Relaxed structures from a DFT study of SiH2I2 adsorbed on Si-terminated Mo3Si(110)

They can include metastable forms and reference structures, such as a clean host or a free molecule. Learned potentials proposed many of the starting structures, and made any amorphous part.

A slab (H2I2Mo48Si25), relaxed in rev-vdW-DF2 with the first 32 atoms held:
77
Lattice="11.9807 0 0 -3.9936 11.2955 0 0 0 22.5" pbc="T T F"
Si 5.99 0 6
Si 9.984 1.412 6
Si 1.997 2.824 6
Si 5.99 4.236 6
Si -1.997 5.648 6
Si 1.997 7.06 6
Si 5.99 8.472 6
Si -1.997 9.884 6
Mo 0.499 0.706 6.865
Mo 3.494 0.706 6.865
Mo -0.499 3.53 6.865
Mo 8.486 3.53 6.865
Mo 4.493 6.354 6.865
Mo 7.488 6.354 6.865
Mo 0.499 9.178 6.865
Mo 3.494 9.178 6.865
Mo 7.987 0.706 7.729
Mo 5.99 2.118 7.729
Mo 3.994 3.53 7.729
Mo 1.997 4.942 7.729
Mo 0 6.354 7.729
Mo -1.997 7.766 7.729
Mo 7.987 9.178 7.729
Mo 5.99 10.589 7.729
Mo 1.498 2.118 8.594
Mo 10.483 2.118 8.594
Mo 6.489 4.942 8.594
Mo 9.485 4.942 8.594
Mo 2.496 7.766 8.594
Mo 5.491 7.766 8.594
Mo -1.498 10.589 8.594
Mo 1.498 10.589 8.594
Si 0.006 0.005 9.427
Si 3.987 1.404 9.444
Si 7.989 2.836 9.438
Si -0.001 4.223 9.438
Si 3.999 5.655 9.443
Si 7.981 7.054 9.427
Si 0.017 8.479 9.441
Si 3.976 9.876 9.441
Mo 9.419 0.618 10.315
Mo 6.517 0.805 10.321
Mo 5.412 3.469 10.309
Mo 2.575 3.591 10.311
Mo 1.47 6.255 10.321
Mo -1.432 6.442 10.315
Mo -2.554 9.091 10.32
Mo 6.547 9.264 10.32
Mo -0.019 2.097 11.144
Mo 8.006 4.963 11.143
Mo 1.991 0.687 11.161
Mo 9.984 3.53 11.15
Mo 5.996 6.372 11.16
Mo 3.999 7.775 11.169
Mo 1.997 9.178 11.174
Mo -0.006 10.579 11.169
Mo 7.546 2.206 12.076
Mo 0.44 4.854 12.076
Mo 8.443 7.702 12.104
Mo -0.446 7.816 12.119
Mo 4.44 10.538 12.119
Mo 7.531 10.653 12.104
Mo 4.404 2.04 12.242
Mo 3.584 5.021 12.242
Si 1.967 2.865 12.645
Si 6.02 4.196 12.643
Si 6.032 0.079 12.698
Si 9.933 1.346 12.686
Si -1.946 5.713 12.686
Si 1.954 6.98 12.698
Si 6.032 8.543 12.695
Si -2.039 9.812 12.696
H 4.544 1.934 14.067
H 3.46 5.125 14.069
Si 3.996 3.528 14.296
I 2.123 2.955 15.917
I 5.877 4.097 15.913

A slab (H2I2Mo48Si25), relaxed in rev-vdW-DF2 with the first 32 atoms held:
77
Lattice="11.9807 0 0 -3.9936 11.2955 0 0 0 22.5" pbc="T T F"
Si 5.99 0 6
Si 9.984 1.412 6
Si 1.997 2.824 6
Si 5.99 4.236 6
Si -1.997 5.648 6
Si 1.997 7.06 6
Si 5.99 8.472 6
Si -1.997 9.884 6
Mo 0.499 0.706 6.865
Mo 3.494 0.706 6.865
Mo -0.499 3.53 6.865
Mo 8.486 3.53 6.865
Mo 4.493 6.354 6.865
Mo 7.488 6.354 6.865
Mo 0.499 9.178 6.865
Mo 3.494 9.178 6.865
Mo 7.987 0.706 7.729
Mo 5.99 2.118 7.729
Mo 3.994 3.53 7.729
Mo 1.997 4.942 7.729
Mo 0 6.354 7.729
Mo -1.997 7.766 7.729
Mo 7.987 9.178 7.729
Mo 5.99 10.589 7.729
Mo 1.498 2.118 8.594
Mo 10.483 2.118 8.594
Mo 6.489 4.942 8.594
Mo 9.485 4.942 8.594
Mo 2.496 7.766 8.594
Mo 5.491 7.766 8.594
Mo -1.498 10.589 8.594
Mo 1.498 10.589 8.594
Si 0.001 0.012 9.438
Si 3.992 1.399 9.438
Si 7.993 2.832 9.443
Si -0.006 4.231 9.427
Si 4.011 5.656 9.441
Si 7.97 7.052 9.442
Si 0.006 8.477 9.427
Si 3.988 9.876 9.443
Mo 9.405 0.645 10.31
Mo 6.569 0.767 10.311
Mo 5.464 3.431 10.321
Mo 2.562 3.618 10.315
Mo 1.44 6.267 10.32
Mo -1.44 6.44 10.32
Mo -2.562 9.089 10.315
Mo 6.517 9.277 10.321
Mo 0.019 2.139 11.143
Mo -0.019 10.569 11.143
Mo 1.997 0.706 11.15
Mo 9.989 3.548 11.16
Mo 7.993 4.951 11.169
Mo 5.99 6.354 11.174
Mo 3.988 7.755 11.169
Mo 1.991 9.159 11.16
Mo 4.434 2.03 12.076
Mo 0.456 4.879 12.105
Mo 3.547 4.993 12.119
Mo 8.433 7.715 12.119
Mo -0.456 7.829 12.105
Mo 7.547 10.677 12.076
Mo 7.577 2.196 12.243
Mo 4.403 10.51 12.241
Si 5.96 0.041 12.646
Si 10.014 1.371 12.645
Si 2.047 2.889 12.686
Si 5.948 4.157 12.698
Si -1.955 5.719 12.696
Si 1.954 6.988 12.696
Si 6.032 8.551 12.699
Si -2.048 9.818 12.686
H 7.454 2.298 14.071
H 4.536 10.404 14.067
Si 7.989 0.702 14.295
I 6.11 0.131 15.912
I 9.869 1.271 15.909

A slab (H2I2Mo48Si25), relaxed in rev-vdW-DF2 with the first 32 atoms held:
77
Lattice="11.9807 0 0 -3.9936 11.2955 0 0 0 22.5" pbc="T T F"
Si 5.99 0 6
Si 9.984 1.412 6
Si 1.997 2.824 6
Si 5.99 4.236 6
Si -1.997 5.648 6
Si 1.997 7.06 6
Si 5.99 8.472 6
Si -1.997 9.884 6
Mo 0.499 0.706 6.865
Mo 3.494 0.706 6.865
Mo -0.499 3.53 6.865
Mo 8.486 3.53 6.865
Mo 4.493 6.354 6.865
Mo 7.488 6.354 6.865
Mo 0.499 9.178 6.865
Mo 3.494 9.178 6.865
Mo 7.987 0.706 7.729
Mo 5.99 2.118 7.729
Mo 3.994 3.53 7.729
Mo 1.997 4.942 7.729
Mo 0 6.354 7.729
Mo -1.997 7.766 7.729
Mo 7.987 9.178 7.729
Mo 5.99 10.589 7.729
Mo 1.498 2.118 8.594
Mo 10.483 2.118 8.594
Mo 6.489 4.942 8.594
Mo 9.485 4.942 8.594
Mo 2.496 7.766 8.594
Mo 5.491 7.766 8.594
Mo -1.498 10.589 8.594
Mo 1.498 10.589 8.594
Si 0.009 0.011 9.437
Si 3.982 1.398 9.433
Si 7.994 2.836 9.437
Si 0.001 4.237 9.45
Si 3.991 5.649 9.447
Si 7.978 7.045 9.433
Si 0.002 8.47 9.447
Si 3.983 9.869 9.436
Mo 9.423 0.62 10.316
Mo 6.553 0.784 10.316
Mo 5.422 3.449 10.305
Mo 2.556 3.61 10.313
Mo -1.443 6.437 10.313
Mo -2.55 9.086 10.305
Mo 6.542 9.264 10.316
Mo 1.455 6.294 10.368
Mo 5.984 6.349 11.139
Mo -0.002 10.582 11.138
Mo 1.993 0.709 11.155
Mo -0.006 2.106 11.157
Mo 9.974 3.521 11.157
Mo 7.992 4.939 11.155
Mo 3.996 7.771 11.159
Mo 2.001 9.182 11.159
Mo 4.438 2.03 12.07
Mo 7.53 2.162 12.115
Mo 0.422 4.833 12.055
Mo 8.422 7.685 12.07
Mo 4.447 10.525 12.107
Mo 7.515 10.644 12.116
Mo 3.62 5.055 12.162
Mo -0.435 7.922 12.162
Si 6.021 0.055 12.688
Si 9.937 1.345 12.691
Si 2.052 2.909 12.685
Si 5.982 4.144 12.658
Si -1.936 5.728 12.685
Si 6.032 8.519 12.688
Si -2.08 9.845 12.658
Si 1.982 7.04 12.81
I 4.181 5.381 14.992
I -0.317 8.564 14.989
Si 2.011 7.081 15.174
H 1.262 6.027 15.917
H 2.704 8.06 16.066

A slab (H2I2Mo48Si25), relaxed in rev-vdW-DF2 with the first 32 atoms held:
77
Lattice="11.9807 0 0 -3.9936 11.2955 0 0 0 22.5" pbc="T T F"
Si 5.99 0 6
Si 9.984 1.412 6
Si 1.997 2.824 6
Si 5.99 4.236 6
Si -1.997 5.648 6
Si 1.997 7.06 6
Si 5.99 8.472 6
Si -1.997 9.884 6
Mo 0.499 0.706 6.865
Mo 3.494 0.706 6.865
Mo -0.499 3.53 6.865
Mo 8.486 3.53 6.865
Mo 4.493 6.354 6.865
Mo 7.488 6.354 6.865
Mo 0.499 9.178 6.865
Mo 3.494 9.178 6.865
Mo 7.987 0.706 7.729
Mo 5.99 2.118 7.729
Mo 3.994 3.53 7.729
Mo 1.997 4.942 7.729
Mo 0 6.354 7.729
Mo -1.997 7.766 7.729
Mo 7.987 9.178 7.729
Mo 5.99 10.589 7.729
Mo 1.498 2.118 8.594
Mo 10.483 2.118 8.594
Mo 6.489 4.942 8.594
Mo 9.485 4.942 8.594
Mo 2.496 7.766 8.594
Mo 5.491 7.766 8.594
Mo -1.498 10.589 8.594
Mo 1.498 10.589 8.594
Si 11.977 -0.001 9.444
Si 3.999 1.392 9.444
Si 7.988 2.818 9.445
Si -0.005 4.229 9.416
Si 4.007 5.655 9.434
Si 7.967 7.054 9.443
Si -0.004 8.483 9.427
Si 3.983 9.861 9.448
Mo 9.425 0.612 10.283
Mo 6.588 0.753 10.346
Mo 5.459 3.427 10.322
Mo 2.564 3.614 10.314
Mo 1.434 6.262 10.315
Mo -1.441 6.443 10.316
Mo -2.584 9.11 10.319
Mo 6.51 9.276 10.338
Mo 0.017 2.135 11.135
Mo 9.99 3.552 11.14
Mo 1.977 9.14 11.126
Mo 1.996 0.708 11.159
Mo 7.984 4.94 11.163
Mo 5.984 6.344 11.164
Mo 3.978 7.744 11.162
Mo -0.017 10.568 11.158
Mo 4.428 2.04 12.099
Mo 0.45 4.877 12.092
Mo 3.534 4.997 12.114
Mo 8.41 7.685 12.091
Mo -0.463 7.824 12.113
Mo 7.592 2.248 12.212
Mo 7.577 10.728 12.188
Mo 4.435 10.487 12.298
Si 9.957 1.377 12.567
Si 5.961 0.077 12.655
Si 2.038 2.886 12.689
Si 5.924 4.165 12.695
Si -1.96 5.717 12.687
Si 1.945 6.996 12.69
Si 6.032 8.522 12.709
Si -2.042 9.796 12.684
H 3.139 10.55 13.627
Si 5 10.9 14.65
I 7.558 11.065 15.146
I 7.931 2.026 15.162
H 4.584 10.216 15.922

A slab (H2I2Mo48Si25), relaxed in rev-vdW-DF2 with the first 32 atoms held:
77
Lattice="11.9807 0 0 -3.9936 11.2955 0 0 0 22.5" pbc="T T F"
Si 5.99 0 6
Si 9.984 1.412 6
Si 1.997 2.824 6
Si 5.99 4.236 6
Si -1.997 5.648 6
Si 1.997 7.06 6
Si 5.99 8.472 6
Si -1.997 9.884 6
Mo 0.499 0.706 6.865
Mo 3.494 0.706 6.865
Mo -0.499 3.53 6.865
Mo 8.486 3.53 6.865
Mo 4.493 6.354 6.865
Mo 7.488 6.354 6.865
Mo 0.499 9.178 6.865
Mo 3.494 9.178 6.865
Mo 7.987 0.706 7.729
Mo 5.99 2.118 7.729
Mo 3.994 3.53 7.729
Mo 1.997 4.942 7.729
Mo 0 6.354 7.729
Mo -1.997 7.766 7.729
Mo 7.987 9.178 7.729
Mo 5.99 10.589 7.729
Mo 1.498 2.118 8.594
Mo 10.483 2.118 8.594
Mo 6.489 4.942 8.594
Mo 9.485 4.942 8.594
Mo 2.496 7.766 8.594
Mo 5.491 7.766 8.594
Mo -1.498 10.589 8.594
Mo 1.498 10.589 8.594
Si 0.013 0.003 9.448
Si 3.985 1.403 9.43
Si 8.006 2.83 9.445
Si -0.014 4.232 9.432
Si 4.003 5.659 9.428
Si 7.982 7.055 9.446
Si 0 8.486 9.44
Si 3.993 9.875 9.437
Mo 9.472 0.602 10.334
Mo 6.551 0.796 10.313
Mo 5.436 3.445 10.317
Mo 2.56 3.619 10.317
Mo 1.434 6.267 10.314
Mo -1.462 6.451 10.316
Mo -2.577 9.111 10.322
Mo 6.57 9.243 10.309
Mo 0.026 2.142 11.131
Mo 3.982 7.751 11.149
Mo 2.002 0.719 11.155
Mo 9.992 3.537 11.169
Mo 7.982 4.935 11.167
Mo 5.988 6.348 11.161
Mo 1.991 9.178 11.151
Mo 0.004 10.6 11.15
Mo 4.446 2.059 12.106
Mo 7.519 2.173 12.123
Mo 0.46 4.888 12.117
Mo 3.537 5.007 12.097
Mo -0.447 7.856 12.084
Mo 4.402 10.486 12.057
Mo 8.392 7.641 12.188
Mo 7.584 10.68 12.297
Si 6.002 8.562 12.65
Si 6.024 0.065 12.687
Si 9.903 1.384 12.671
Si 2.035 2.883 12.693
Si 5.943 4.172 12.694
Si -1.929 5.713 12.678
Si 1.943 6.999 12.685
Si -2.009 9.829 12.684
H 11.042 0.519 13.664
Si 7.697 10.096 14.714
I 8.175 7.543 15.117
H 6.552 10.259 15.669
I -2.385 11.172 15.992
